Relaxed point defects in PtIn2O4 (P21/c)

Each is one defect in a periodic cell, named by the atoms that it adds and removes. Nearby atoms may have rearranged, and its site needn't be the most stable one. Unless it was free, the lattice is the bulk crystal's, which may come from another functional.

One Pt vacancy (In24O48Pt11, charge -2), relaxed in r2SCAN+rVV10:
83
Lattice="0 -10.8097 0 0.5531 -5.4049 -9.5818 10.082 -5.4049 -0.0368" pbc="T T T"
Pt 3.922 -16.216 -9.581
Pt 7.292 -16.22 -9.598
O 8.019 -14.458 -8.886
O 4.64 -14.437 -8.903
O 1.301 -9.055 -8.922
O 8.002 -9.063 -8.916
O 4.629 -9.035 -8.905
O 1.351 -14.432 -8.799
In 9.728 -13.156 -8.291
In 9.713 -18.754 -8.206
In 6.323 -13.296 -8.176
In 6.317 -7.882 -8.166
In 2.923 -13.255 -8.13
In 2.931 -7.87 -8.126
O 7.983 -17.283 -7.969
O 4.598 -11.862 -7.969
O 7.956 -11.831 -7.984
O 4.616 -17.266 -7.948
O 1.202 -11.801 -7.908
O 1.316 -6.584 -7.807
O 6.318 -14.563 -6.462
O 9.69 -14.508 -6.516
O 6.32 -9.174 -6.473
O 9.673 -9.161 -6.457
O 3.004 -14.554 -6.418
O 2.992 -9.171 -6.432
In 8.01 -15.966 -6.287
In 4.614 -10.595 -6.258
In 7.984 -10.585 -6.255
In 1.277 -5.179 -6.325
In 4.617 -15.992 -6.237
In 1.233 -10.546 -6.222
O 9.623 -17.13 -5.453
O 2.915 -11.754 -5.502
O 6.272 -11.737 -5.505
O 9.627 -11.742 -5.508
O 6.281 -6.349 -5.542
O 2.941 -6.327 -5.436
Pt 0.279 -13.513 -4.792
Pt 3.65 -13.509 -4.785
Pt 6.985 -13.515 -4.825
Pt 0.279 -8.108 -4.792
Pt 3.655 -8.107 -4.795
Pt 6.989 -8.112 -4.836
O 7.698 -15.295 -4.184
O 1.017 -4.491 -4.167
O 4.358 -15.273 -4.079
O 1.012 -9.88 -4.112
O 4.366 -9.884 -4.116
O 7.724 -9.869 -4.119
In 9.407 -11.075 -3.398
In 2.655 -11.037 -3.365
In 6.025 -11.026 -3.362
In 6.021 -5.63 -3.384
In 9.362 -16.443 -3.296
In 2.629 -5.656 -3.333
O 0.966 -12.461 -3.164
O 7.647 -12.45 -3.189
O 4.322 -7.059 -3.157
O 7.634 -7.067 -3.203
O 4.319 -12.448 -3.148
O 0.95 -7.113 -3.103
O 9.323 -15.037 -1.813
O 6.042 -9.758 -1.651
O 9.437 -9.82 -1.712
O 6.023 -4.356 -1.674
O 2.657 -4.339 -1.651
O 2.683 -9.79 -1.637
In 7.709 -13.752 -1.495
In 4.322 -13.74 -1.455
In 7.716 -8.365 -1.49
In 4.316 -8.325 -1.443
In 0.926 -2.868 -1.414
In 0.912 -8.466 -1.33
O 9.288 -7.188 -0.821
O 2.638 -12.558 -0.706
O 6.011 -12.586 -0.717
O 9.338 -12.566 -0.699
O 2.621 -7.163 -0.735
O 5.998 -7.185 -0.716
Pt 0.001 -5.405 0
Pt 3.347 -5.402 -0.023
Pt 6.715 -5.404 -0.038

One In vacancy (In23O48Pt12, charge -3), loosely relaxed in r2SCAN+rVV10:
83
Lattice="0 -10.8097 0 0.5531 -5.4049 -9.5818 10.082 -5.4049 -0.0368" pbc="T T T"
Pt 10.61 -16.256 -9.582
Pt 7.266 -16.222 -9.597
O 1.288 -14.467 -8.979
O 4.668 -14.487 -8.956
O 8.001 -14.453 -8.896
O 1.287 -9.1 -8.903
O 7.998 -9.07 -8.928
O 4.615 -9.047 -8.903
In 6.292 -13.292 -8.161
In 9.695 -13.255 -8.179
In 6.296 -7.907 -8.157
In 9.697 -18.769 -8.121
In 2.936 -13.359 -8.15
In 2.868 -7.803 -8.129
O 4.611 -17.28 -8.019
O 7.948 -17.291 -7.987
O 7.935 -11.859 -7.963
O 1.198 -6.482 -8.01
O 1.259 -11.896 -7.933
O 4.594 -11.88 -7.938
O 6.323 -14.558 -6.463
O 9.676 -14.539 -6.471
O 3.012 -9.159 -6.467
O 6.362 -9.174 -6.454
O 3.111 -14.442 -6.414
O 9.579 -9.05 -6.388
In 4.523 -16.002 -6.317
In 7.966 -15.983 -6.308
In 1.277 -10.554 -6.273
In 4.657 -10.58 -6.246
In 8.112 -10.57 -6.239
O 9.643 -17.133 -5.603
O 2.943 -6.431 -5.571
O 6.25 -6.334 -5.565
O 2.944 -11.699 -5.482
O 6.332 -11.715 -5.491
O 9.6 -11.715 -5.341
Pt 10.346 -18.881 -4.8
Pt 3.701 -13.452 -4.796
Pt 7.002 -13.51 -4.82
Pt 10.352 -13.483 -4.818
Pt 3.673 -8.112 -4.813
Pt 6.974 -8.09 -4.813
O 4.377 -15.251 -4.166
O 7.702 -15.301 -4.163
O 1.017 -9.88 -4.159
O 4.389 -9.89 -4.074
O 7.693 -9.82 -4.054
In 2.554 -5.534 -3.654
O 0.912 -4.21 -3.639
In 9.386 -16.439 -3.432
In 2.658 -11.04 -3.365
In 9.367 -11.009 -3.353
In 5.976 -5.628 -3.418
In 6.032 -11.037 -3.347
O 7.65 -12.478 -3.151
O 4.262 -7.01 -3.178
O 7.633 -7.028 -3.17
O 0.96 -12.398 -3.129
O 4.339 -12.433 -3.102
O 0.959 -7.041 -3.145
O 9.408 -15.162 -1.729
O 2.68 -9.749 -1.68
O 2.764 -4.45 -1.692
O 6.05 -4.372 -1.682
O 9.287 -9.827 -1.583
O 6.034 -9.749 -1.644
In 0.988 -3.075 -1.56
In 7.701 -13.763 -1.46
In 0.967 -8.314 -1.456
In 4.319 -8.315 -1.498
In 7.694 -8.329 -1.47
In 4.321 -13.764 -1.446
O 9.395 -7.227 -0.78
O 5.997 -12.597 -0.7
O 9.325 -12.607 -0.69
O 2.641 -7.206 -0.653
O 5.989 -7.189 -0.709
O 2.608 -1.811 -0.737
Pt 3.359 -10.839 -0.066
Pt 3.378 -5.437 -0.014
Pt 6.718 -5.422 -0.032
Pt 0.019 -0.043 -0.04

One In vacancy (In23O48Pt12, charge -2, atomic moments summing to 1 μB), loosely relaxed in r2SCAN+rVV10:
83
Lattice="0 -10.8097 0 0.5531 -5.4049 -9.5818 10.082 -5.4049 -0.0368" pbc="T T T"
Pt 10.61 -16.254 -9.582
Pt 7.271 -16.222 -9.596
O 1.286 -14.466 -8.976
O 4.669 -14.489 -8.956
O 8.002 -14.455 -8.889
O 1.29 -9.102 -8.9
O 7.996 -9.069 -8.921
O 4.611 -9.044 -8.904
In 2.939 -13.365 -8.154
In 6.29 -13.293 -8.165
In 9.694 -13.262 -8.191
In 6.292 -7.901 -8.164
In 9.695 -18.776 -8.126
In 2.866 -7.804 -8.135
O 4.604 -17.277 -8.015
O 7.953 -17.292 -7.982
O 7.936 -11.86 -7.962
O 1.19 -6.481 -8.001
O 1.254 -11.906 -7.938
O 4.588 -11.879 -7.944
O 6.325 -14.555 -6.463
O 9.706 -14.533 -6.466
O 3.023 -9.152 -6.46
O 6.36 -9.167 -6.454
O 3.109 -14.444 -6.412
O 9.598 -9.085 -6.391
In 4.524 -16.001 -6.318
In 7.972 -15.976 -6.312
In 1.285 -10.566 -6.291
In 4.653 -10.585 -6.254
In 8.095 -10.568 -6.256
O 9.647 -17.137 -5.587
O 6.256 -6.334 -5.554
O 2.937 -11.7 -5.47
O 6.321 -11.713 -5.491
O 2.942 -6.438 -5.547
O 9.515 -11.803 -5.31
Pt 3.693 -13.455 -4.795
Pt 6.99 -13.505 -4.823
Pt 0.319 -8.067 -4.794
Pt 3.693 -8.106 -4.808
Pt 6.981 -8.092 -4.817
Pt 10.337 -8.089 -4.81
O 7.713 -15.288 -4.172
O 4.379 -15.248 -4.173
O 1.029 -9.857 -4.178
O 4.394 -9.887 -4.081
O 7.699 -9.831 -4.074
O 0.892 -4.233 -3.669
In 2.566 -5.525 -3.628
In 9.385 -16.429 -3.426
In 2.659 -11.037 -3.359
In 5.985 -5.615 -3.413
In 6.028 -11.04 -3.343
In 9.353 -11.02 -3.319
O 7.642 -12.484 -3.151
O 0.946 -12.4 -3.151
O 4.273 -7.007 -3.175
O 7.635 -7.031 -3.176
O 4.33 -12.435 -3.106
O 0.964 -7.035 -3.149
O 9.417 -15.157 -1.731
O 2.68 -9.746 -1.682
O 2.756 -4.439 -1.694
O 6.051 -4.369 -1.679
O 9.293 -9.813 -1.579
O 6.041 -9.748 -1.646
In 0.986 -3.062 -1.557
In 7.7 -13.763 -1.453
In 4.323 -8.314 -1.493
In 7.692 -8.321 -1.463
In 4.321 -13.756 -1.441
In 0.971 -8.306 -1.446
O 9.397 -7.219 -0.783
O 5.999 -12.592 -0.701
O 9.325 -12.6 -0.703
O 2.645 -7.202 -0.657
O 5.99 -7.186 -0.708
O 2.603 -1.805 -0.741
Pt 3.355 -10.836 -0.066
Pt 3.375 -5.432 -0.017
Pt 6.718 -5.42 -0.029
Pt 0.018 -0.039 -0.035

One interstitial O atom (In24O49Pt12, charge -2), loosely relaxed in r2SCAN+rVV10:
85
Lattice="0 -10.8097 0 0.5531 -5.4049 -9.5818 10.082 -5.4049 -0.0368" pbc="T T T"
Pt 3.882 -10.872 -9.558
O 4.786 -14.489 -9.022
O 1.112 -14.43 -9.014
O 7.943 -14.465 -8.939
O 1.333 -9.072 -8.898
O 4.595 -9.097 -8.891
O 8.051 -9.073 -8.9
In 9.653 -18.63 -8.17
In 9.615 -13.426 -8.226
In 6.28 -13.243 -8.169
In 6.33 -7.97 -8.197
O 4.8 -17.356 -8.062
In 2.936 -13.612 -8.14
In 2.918 -7.699 -8.128
O 7.952 -17.267 -7.981
O 1.261 -11.885 -7.956
O 7.942 -11.877 -7.976
O 0.978 -6.573 -7.987
O 4.52 -11.939 -7.927
O 2.859 -15.85 -7.735
O 9.657 -14.589 -6.46
O 6.276 -14.545 -6.472
O 6.344 -9.173 -6.461
O 2.969 -9.091 -6.461
O 9.699 -9.13 -6.47
In 4.482 -15.938 -6.357
In 7.913 -15.997 -6.278
In 1.271 -10.576 -6.272
In 4.608 -10.557 -6.29
In 8.021 -10.581 -6.286
In 1.303 -5.148 -6.339
O 2.945 -14.233 -6.11
O 9.62 -17.143 -5.566
O 6.294 -11.714 -5.535
O 9.677 -11.701 -5.498
O 6.194 -6.304 -5.506
O 2.932 -11.622 -5.409
O 2.894 -6.338 -5.403
Pt 10.344 -18.894 -4.821
Pt 6.989 -13.49 -4.849
Pt 0.278 -8.096 -4.809
Pt 3.646 -8.092 -4.785
Pt 6.979 -8.077 -4.844
Pt 3.696 -13.328 -4.609
O 7.708 -15.258 -4.157
O 7.753 -9.831 -4.154
O 4.364 -15.179 -4.057
O 0.991 -9.867 -4.128
O 4.414 -9.839 -4.116
O 0.988 -4.417 -4.057
In 9.374 -16.435 -3.436
In 6.064 -10.997 -3.394
In 9.401 -11.035 -3.387
In 2.661 -5.559 -3.38
In 5.986 -5.594 -3.409
In 2.683 -11.003 -3.334
O 7.697 -12.454 -3.218
O 0.979 -7.051 -3.173
O 4.3 -7.026 -3.152
O 7.647 -7.017 -3.214
O 0.937 -12.432 -3.139
O 4.437 -12.31 -2.962
O 9.392 -15.167 -1.735
O 9.413 -9.772 -1.678
O 2.687 -9.737 -1.678
O 6.106 -9.741 -1.692
O 6.07 -4.369 -1.667
O 2.695 -4.384 -1.618
In 7.723 -13.753 -1.512
In 0.965 -8.32 -1.469
In 4.354 -8.322 -1.487
In 7.698 -8.329 -1.528
In 0.993 -2.951 -1.463
In 4.352 -13.754 -1.42
O 9.338 -12.532 -0.814
O 6.019 -7.152 -0.751
O 9.341 -7.23 -0.771
O 6.081 -12.643 -0.703
O 2.633 -1.788 -0.714
O 2.621 -7.252 -0.624
Pt 3.518 -10.861 -0.141
Pt 6.741 -10.837 -0.053
Pt 9.978 -5.439 -0.078
Pt 0.023 -5.414 -0.01
Pt 6.74 -5.411 -0.033

One interstitial O atom (In24O49Pt12, charge -1, atomic moments summing to 0.9 μB), loosely relaxed in r2SCAN+rVV10:
85
Lattice="0 -10.8097 0 0.5531 -5.4049 -9.5818 10.082 -5.4049 -0.0368" pbc="T T T"
Pt 3.867 -10.864 -9.569
O 4.796 -14.462 -9.026
O 1.126 -14.419 -9.005
O 8.061 -19.871 -8.926
O 7.946 -14.465 -8.944
O 1.33 -9.07 -8.894
O 4.597 -9.103 -8.888
In 9.653 -18.619 -8.174
In 9.629 -13.403 -8.217
In 6.293 -13.23 -8.159
In 6.338 -7.989 -8.201
In 2.936 -13.53 -8.15
In 2.93 -7.777 -8.11
O 4.789 -17.372 -8.009
O 7.929 -17.265 -7.984
O 1.274 -11.881 -7.955
O 7.964 -11.872 -7.979
O 1.037 -6.551 -7.976
O 2.971 -15.788 -7.868
O 4.516 -11.925 -7.936
O 9.66 -14.586 -6.461
O 6.28 -14.543 -6.471
O 6.346 -9.182 -6.459
O 9.715 -9.127 -6.478
O 2.961 -9.122 -6.446
In 1.309 -5.143 -6.357
In 7.918 -15.996 -6.275
In 4.516 -15.933 -6.331
In 1.262 -10.586 -6.26
In 4.601 -10.568 -6.28
In 8.026 -10.584 -6.279
O 2.901 -14.291 -6.154
O 9.62 -17.145 -5.561
O 6.285 -11.724 -5.544
O 9.683 -11.704 -5.506
O 2.896 -6.322 -5.46
O 6.205 -6.308 -5.494
O 2.921 -11.648 -5.405
Pt 10.353 -18.897 -4.822
Pt 6.986 -13.494 -4.845
Pt 0.282 -8.093 -4.81
Pt 3.635 -8.085 -4.802
Pt 6.983 -8.083 -4.84
Pt 3.656 -13.374 -4.632
O 7.748 -9.84 -4.152
O 7.71 -15.258 -4.148
O 4.359 -15.201 -4.072
O 0.986 -9.862 -4.111
O 4.387 -9.83 -4.11
O 0.987 -4.429 -4.082
In 9.368 -16.44 -3.424
In 6.048 -10.999 -3.409
In 9.402 -11.035 -3.387
In 2.651 -5.567 -3.392
In 5.994 -5.6 -3.403
In 2.663 -10.995 -3.336
O 7.683 -12.448 -3.215
O 0.98 -7.053 -3.174
O 4.289 -7.018 -3.17
O 7.647 -7.03 -3.204
O 0.937 -12.436 -3.13
O 4.389 -12.333 -2.995
O 9.395 -15.169 -1.723
O 6.061 -9.756 -1.69
O 9.414 -9.767 -1.675
O 6.072 -4.366 -1.668
O 2.728 -9.774 -1.617
O 2.681 -4.372 -1.628
In 7.716 -13.737 -1.511
In 0.961 -8.327 -1.473
In 4.353 -8.289 -1.492
In 7.695 -8.341 -1.517
In 4.347 -13.783 -1.442
In 0.989 -2.929 -1.443
O 9.34 -12.528 -0.81
O 2.661 -12.583 -0.665
O 6.032 -12.628 -0.709
O 9.34 -7.219 -0.749
O 6.024 -7.15 -0.747
O 2.615 -7.241 -0.647
Pt 6.713 -10.832 -0.052
Pt 10.001 -5.429 -0.069
Pt 3.511 -10.855 -0.036
Pt 0.027 -5.412 -0.011
Pt 6.752 -5.408 -0.037

One interstitial Pt atom (In24O48Pt13, charge +2), loosely relaxed in r2SCAN+rVV10:
85
Lattice="0 -10.8097 0 0.5531 -5.4049 -9.5818 10.082 -5.4049 -0.0368" pbc="T T T"
Pt 7.313 -16.233 -9.605
O 4.983 -14.592 -9.055
O 4.612 -9.083 -8.966
O 8.049 -14.467 -8.903
O 1.173 -14.447 -8.937
O 1.244 -9.004 -8.903
O 7.978 -9.044 -8.935
In 3.104 -14.036 -8.434
In 9.61 -18.689 -8.167
In 9.666 -13.244 -8.155
In 6.292 -7.904 -8.205
In 6.393 -13.3 -8.112
In 2.921 -7.907 -8.143
O 7.972 -11.832 -7.989
O 4.808 -11.723 -8.009
O 1.257 -6.435 -7.964
O 4.602 -17.338 -7.941
O 7.914 -17.276 -7.936
O 0.791 -11.546 -7.803
Pt 2.782 -11.67 -7.675
O 6.354 -9.116 -6.463
O 9.698 -9.134 -6.466
O 3.009 -14.677 -6.437
O 6.287 -14.581 -6.428
O 9.552 -14.457 -6.407
O 2.93 -9.134 -6.383
In 7.981 -10.561 -6.287
In 4.643 -16.086 -6.191
In 7.96 -15.992 -6.236
In 1.239 -5.198 -6.236
In 4.706 -10.453 -6.139
In 1.113 -10.352 -5.972
O 9.62 -11.749 -5.562
O 2.851 -11.791 -5.547
O 6.267 -11.752 -5.536
O 2.905 -6.379 -5.487
O 9.622 -17.076 -5.371
O 6.295 -6.341 -5.448
Pt 0.285 -13.484 -4.789
Pt 3.615 -13.529 -4.841
Pt 6.978 -13.517 -4.803
Pt 10.305 -13.454 -4.764
Pt 3.628 -8.104 -4.766
Pt 7.008 -8.107 -4.801
O 7.702 -9.897 -4.173
O 1.003 -4.458 -4.153
O 4.353 -15.254 -4.097
O 7.717 -15.258 -4.09
O 4.316 -9.893 -4.038
O 0.968 -9.772 -3.846
In 6.037 -11.088 -3.363
In 9.366 -10.995 -3.42
In 2.652 -5.623 -3.391
In 6.031 -5.611 -3.35
In 9.325 -16.473 -3.271
In 2.63 -11.07 -3.258
O 4.275 -12.472 -3.202
O 7.696 -12.462 -3.187
O 4.329 -7.024 -3.175
O 0.958 -12.461 -3.145
O 7.641 -7.078 -3.15
O 0.944 -6.994 -3.136
O 6.132 -9.804 -1.692
O 9.434 -9.741 -1.738
O 2.68 -4.402 -1.659
O 6.015 -4.352 -1.652
O 9.359 -15.143 -1.635
O 2.749 -9.792 -1.59
In 4.457 -8.393 -1.579
In 4.333 -13.747 -1.514
In 7.689 -13.712 -1.475
In 0.954 -8.324 -1.513
In 0.975 -2.936 -1.452
In 7.72 -8.34 -1.449
O 2.761 -7.289 -0.752
O 9.366 -7.162 -0.766
O 5.973 -12.563 -0.744
O 9.348 -12.554 -0.697
O 6.018 -7.187 -0.691
O 2.632 -1.781 -0.704
Pt 3.472 -5.47 -0.12
Pt 3.466 -10.893 -0.027
Pt 9.962 -10.734 -0.038
Pt 6.72 -5.406 -0.04
Pt 10.046 -5.407 -0.05

One interstitial Pt atom (In24O48Pt13, charge +1, atomic moments summing to 0.9 μB), loosely relaxed in r2SCAN+rVV10:
85
Lattice="0 -10.8097 0 0.5531 -5.4049 -9.5818 10.082 -5.4049 -0.0368" pbc="T T T"
Pt 4.004 -16.29 -9.589
Pt 7.313 -16.234 -9.59
O 4.967 -14.582 -9.055
O 4.621 -9.077 -8.97
O 1.192 -14.453 -8.937
O 8.035 -14.455 -8.891
O 7.974 -9.059 -8.916
O 1.23 -9.001 -8.929
In 3.116 -13.981 -8.397
In 9.613 -18.705 -8.177
In 6.285 -7.915 -8.179
In 6.371 -13.281 -8.118
In 9.664 -13.252 -8.143
In 2.919 -7.928 -8.144
O 4.732 -11.762 -8.03
O 7.967 -11.834 -7.996
O 1.258 -6.446 -7.964
O 4.596 -17.343 -7.934
O 7.9 -17.291 -7.926
Pt 2.658 -11.634 -7.767
O 0.667 -11.518 -7.83
O 6.302 -9.151 -6.452
O 9.699 -9.139 -6.467
O 3.021 -14.669 -6.411
O 6.303 -14.583 -6.44
O 9.599 -14.487 -6.405
O 2.941 -9.126 -6.376
In 7.967 -10.556 -6.303
In 4.647 -16.087 -6.195
In 7.983 -15.993 -6.243
In 1.25 -5.197 -6.246
In 4.632 -10.542 -6.137
In 1.156 -10.413 -5.937
O 6.267 -11.768 -5.556
O 9.619 -11.756 -5.591
O 2.901 -6.386 -5.499
O 6.309 -6.344 -5.462
O 9.62 -17.086 -5.35
O 2.883 -11.712 -5.319
Pt 0.29 -13.49 -4.786
Pt 3.638 -13.52 -4.792
Pt 6.986 -13.522 -4.812
Pt 10.312 -13.459 -4.768
Pt 3.651 -8.097 -4.767
Pt 6.999 -8.119 -4.814
O 7.701 -9.906 -4.192
O 1.014 -4.47 -4.172
O 4.378 -15.283 -4.13
O 7.73 -15.261 -4.095
O 4.368 -9.841 -3.977
O 0.966 -9.758 -3.831
In 6.048 -11.079 -3.37
In 9.373 -10.998 -3.447
In 2.667 -5.631 -3.397
In 6.044 -5.613 -3.357
In 9.335 -16.471 -3.26
O 4.317 -12.472 -3.161
O 7.698 -12.462 -3.194
In 2.651 -11.057 -3.231
O 7.649 -7.084 -3.164
O 4.355 -7.02 -3.184
O 0.951 -12.464 -3.135
O 0.942 -6.99 -3.141
O 9.421 -9.715 -1.791
O 6.144 -9.811 -1.68
O 2.695 -4.362 -1.708
O 6.038 -4.342 -1.665
O 9.365 -15.138 -1.626
O 2.732 -9.792 -1.569
In 4.455 -8.409 -1.599
In 4.344 -13.74 -1.484
In 7.689 -13.712 -1.477
In 0.965 -8.308 -1.501
In 0.978 -2.939 -1.457
In 7.72 -8.336 -1.447
O 2.779 -7.268 -0.819
O 9.36 -7.158 -0.765
O 5.988 -12.569 -0.717
O 9.331 -12.558 -0.71
O 6.016 -7.19 -0.705
O 2.625 -1.774 -0.69
Pt 3.494 -5.457 -0.174
Pt 9.91 -10.715 -0.078
Pt 6.722 -5.41 -0.05
Pt 10.052 -5.409 -0.045

One interstitial In atom (In25O48Pt12, charge +3), loosely relaxed in r2SCAN+rVV10:
85
Lattice="0 -10.8097 0 0.5531 -5.4049 -9.5818 10.082 -5.4049 -0.0368" pbc="T T T"
Pt 3.96 -16.201 -9.575
Pt 4.123 -10.828 -9.568
Pt 7.286 -10.814 -9.592
In 1.621 -10.928 -9.451
O 8.134 -14.57 -9.058
O 8.018 -19.824 -8.957
O 1.371 -14.459 -9.032
O 4.688 -14.413 -8.929
O 4.675 -9.04 -8.878
O 1.412 -8.91 -8.874
In 9.779 -18.833 -8.192
In 6.345 -7.902 -8.166
O 8.125 -17.123 -8.136
In 3.01 -13.408 -8.068
In 6.316 -13.243 -8.085
In 9.733 -13.225 -8.111
In 2.997 -7.802 -8.056
O 7.98 -11.885 -7.982
O 1.271 -6.378 -7.953
O 4.658 -17.257 -7.949
O 4.624 -11.866 -7.913
O 1.351 -12.079 -7.697
O 6.39 -14.579 -6.476
O 9.75 -14.584 -6.477
O 6.37 -9.159 -6.473
O 3.003 -14.631 -6.395
O 2.978 -9.173 -6.414
O 9.715 -9.179 -6.45
In 7.999 -10.594 -6.272
In 4.663 -16.011 -6.223
In 8.048 -15.987 -6.243
In 4.64 -10.564 -6.219
In 1.282 -5.196 -6.206
In 1.304 -10.62 -6.117
O 6.356 -17.17 -5.603
O 6.306 -11.765 -5.556
O 9.658 -11.79 -5.578
O 9.665 -17.138 -5.455
O 2.948 -6.373 -5.517
O 2.972 -11.741 -5.414
Pt 7.033 -8.108 -4.85
Pt 3.674 -13.526 -4.789
Pt 7.032 -13.514 -4.83
Pt 0.307 -8.113 -4.779
Pt 3.666 -8.116 -4.788
Pt 0.294 -2.713 -4.767
O 4.389 -15.288 -4.104
O 7.744 -15.267 -4.121
O 4.385 -9.871 -4.107
O 7.725 -9.879 -4.139
O 1.003 -4.488 -4.096
O 1.032 -9.83 -3.951
In 9.391 -16.444 -3.367
In 6.031 -11.046 -3.419
In 9.381 -11.045 -3.441
In 2.679 -5.623 -3.399
In 6.051 -5.608 -3.402
In 2.714 -11.069 -3.316
O 4.36 -12.48 -3.176
O 7.683 -12.454 -3.181
O 4.338 -7.021 -3.162
O 7.67 -7.027 -3.218
O 0.96 -12.472 -3.132
O 0.965 -7.048 -3.131
O 5.951 -9.694 -1.756
O 9.364 -15.181 -1.669
O 9.362 -9.75 -1.705
O 2.772 -9.77 -1.632
In 1.014 -8.493 -1.596
In 7.655 -8.268 -1.558
O 2.66 -4.419 -1.597
O 6.029 -4.384 -1.644
In 4.309 -13.762 -1.494
In 7.67 -13.768 -1.521
In 4.325 -8.269 -1.48
In 0.951 -2.8 -1.375
O 5.918 -12.601 -0.74
O 9.35 -12.6 -0.73
O 2.699 -12.547 -0.706
O 9.291 -7.167 -0.671
O 6.006 -7.194 -0.618
O 2.574 -7.128 -0.645
Pt 8.674 -10.801 -0.102
Pt 0.001 -10.803 -0.014
Pt 6.209 -10.74 -0.042

One interstitial In atom (In25O48Pt12, charge +1), loosely relaxed in r2SCAN+rVV10:
85
Lattice="0 -10.8097 0 0.5531 -5.4049 -9.5818 10.082 -5.4049 -0.0368" pbc="T T T"
Pt 10.602 -21.532 -9.617
Pt 3.948 -16.211 -9.587
Pt 7.307 -10.82 -9.586
Pt 6.935 -16.205 -9.541
In 1.712 -10.869 -9.37
O 1.205 -14.288 -9.058
O 8.057 -19.818 -8.979
O 8.282 -14.71 -8.983
O 4.72 -14.452 -8.938
O 4.62 -9.057 -8.872
O 1.422 -8.871 -8.826
In 6.292 -8.025 -8.162
In 9.654 -18.498 -8.118
In 2.996 -13.474 -8.147
In 6.322 -13.264 -8.08
In 9.724 -13.235 -8.085
O 4.615 -17.268 -7.965
O 7.983 -11.896 -7.971
In 2.962 -7.744 -7.998
O 4.638 -11.891 -7.92
O 1.232 -6.32 -7.944
O 7.516 -17.198 -7.848
O 1.514 -12.029 -7.618
O 6.334 -14.607 -6.494
O 9.708 -14.603 -6.46
O 9.695 -9.107 -6.508
O 3.022 -14.628 -6.416
O 2.997 -9.185 -6.402
O 6.344 -9.198 -6.416
In 8.018 -10.593 -6.263
In 4.666 -16.052 -6.234
In 7.975 -15.995 -6.201
In 4.63 -10.596 -6.202
In 1.264 -5.141 -6.216
In 1.303 -10.602 -6.075
O 6.283 -11.789 -5.59
O 9.673 -11.783 -5.578
O 2.945 -6.41 -5.587
O 9.641 -17.15 -5.502
O 6.276 -6.345 -5.378
O 2.983 -11.713 -5.344
Pt 6.976 -13.532 -4.857
Pt 3.673 -13.523 -4.789
Pt 0.331 -8.115 -4.812
Pt 3.682 -8.121 -4.78
Pt 7.018 -8.131 -4.786
Pt 0.288 -2.709 -4.79
O 7.756 -9.934 -4.191
O 4.382 -15.296 -4.137
O 7.74 -15.252 -4.091
O 1.018 -4.494 -4.141
O 1.019 -9.842 -3.97
O 4.389 -9.85 -4.016
In 9.375 -16.464 -3.366
In 6.046 -11.025 -3.411
In 2.701 -5.614 -3.421
In 2.701 -11.079 -3.279
In 9.415 -11.107 -3.349
O 1.126 -7.071 -3.258
In 6.041 -5.604 -3.346
O 4.359 -12.484 -3.171
O 7.582 -12.487 -3.249
O 7.667 -7.038 -3.161
O 0.959 -12.456 -3.149
O 4.344 -7.038 -3.14
O 9.412 -9.492 -1.949
O 9.357 -15.183 -1.694
O 6.053 -9.758 -1.681
O 2.739 -9.762 -1.627
In 1.011 -8.437 -1.632
O 2.742 -4.427 -1.619
O 6.025 -4.375 -1.623
In 4.3 -13.734 -1.474
In 7.675 -13.748 -1.524
In 4.391 -8.354 -1.506
In 7.727 -8.311 -1.489
O 9.416 -12.474 -1.427
In 0.924 -2.797 -1.382
O 5.902 -12.613 -0.702
O 2.66 -12.543 -0.724
O 2.672 -7.176 -0.673
O 6.05 -7.232 -0.594
O 9.315 -7.113 -0.608
Pt 8.871 -11.006 -0.213
Pt 3.603 -5.458 -0.012
